Relaxed structures: Fm-3m NaF(100) on I4/mmm Na2HgO2(110)

3 cells of NaF(100) on 1 of Na2HgO2(110), with [001] along [1-10]; the film is strained by +4.2% and −2.4% in the plane and +0.0% along its normal. The learned potential PET-MAD placed the film on the substrate, for up to three pairs of terminations. DFT then relaxed up to 6 Å on each side of the interface, with the rest of the substrate held and the rest of the film rigid, and the same atoms of each slab alone.

The slab of I4/mmm Na2HgO2(110) alone (8 Hg, 16 Na and 16 O atoms), relaxed in r2SCAN+rVV10:
40
Lattice="4.7362 0 0 -2.3681 6.656 0 0 0 30.24" pbc="T T F"
Hg 0.007 6.654 6.724
O 2.368 1.974 6.786
Na 0 2.398 6.839
Na 2.371 4.255 6.843
O 0.002 4.679 6.788
O -0.001 1.984 9.193
Na 2.368 2.349 9.193
Na 0.001 4.306 9.193
O 2.369 4.67 9.197
Hg -2.365 6.655 9.191
Hg 2.368 0 11.569
O 2.368 1.995 11.569
Na 0 2.365 11.569
Na 2.368 4.291 11.569
O 0 4.661 11.569
Hg 0 0 13.937
O 0 1.995 13.937
Na 2.368 2.365 13.937
Na 0 4.291 13.937
O 2.368 4.661 13.937
Hg 2.368 0 16.305
O 2.368 1.995 16.305
Na 0 2.365 16.305
Na 2.368 4.291 16.305
O 0 4.661 16.305
Hg 0 0 18.673
O 0 1.995 18.673
Na 2.368 2.365 18.673
Na 0 4.291 18.673
O 2.368 4.661 18.673
Na -0.001 2.349 21.048
Na 2.368 4.311 21.047
Hg 2.368 0.001 21.053
O 2.368 1.981 21.055
O 0 4.678 21.052
O -0.001 1.978 23.448
Na 2.367 2.404 23.404
Na 0 4.261 23.401
O 2.368 4.688 23.444
Hg 0 0.005 23.482

The strained slab of Fm-3m NaF(100) alone (24 F and 24 Na atoms), relaxed in r2SCAN+rVV10:
48
Lattice="4.7362 0 0 -2.3681 6.656 0 0 0 30.24" pbc="T T F"
F 0.002 0.016 7.126
Na 2.37 0.015 7.143
Na 0.002 2.234 7.144
F 2.37 2.235 7.127
F 0.002 4.453 7.127
Na 2.369 4.453 7.144
Na 0.003 0.017 9.42
F 2.371 0.016 9.421
F 0.003 2.235 9.422
Na 2.371 2.235 9.417
Na 0.002 4.454 9.417
F 2.371 4.454 9.422
F 0.003 0.017 11.707
Na 2.371 0.017 11.708
Na 0.003 2.236 11.706
F 2.372 2.236 11.706
F 0.003 4.455 11.706
Na 2.37 4.454 11.706
Na 0.003 0.018 13.991
F 2.371 0.018 13.991
F 0.003 2.236 13.991
Na 2.371 2.236 13.991
Na 0.003 4.455 13.991
F 2.371 4.455 13.991
F 0.003 0.018 16.264
Na 2.371 0.018 16.264
Na 0.003 2.236 16.264
F 2.371 2.236 16.264
F 0.003 4.455 16.264
Na 2.371 4.455 16.264
Na 0.003 0.018 18.537
F 2.371 0.018 18.537
F 0.003 2.236 18.537
Na 2.371 2.236 18.537
Na 0.003 4.455 18.537
F 2.371 4.455 18.537
F 0.006 0.022 20.821
Na 2.378 0.02 20.826
Na 0.01 2.239 20.826
F 2.374 2.24 20.821
F 0.006 4.459 20.821
Na 2.378 4.457 20.826
Na 0.002 0.016 23.097
F 2.371 0.017 23.13
F 0.003 2.236 23.13
Na 2.37 2.235 23.097
Na 0.002 4.453 23.097
F 2.371 4.455 23.13
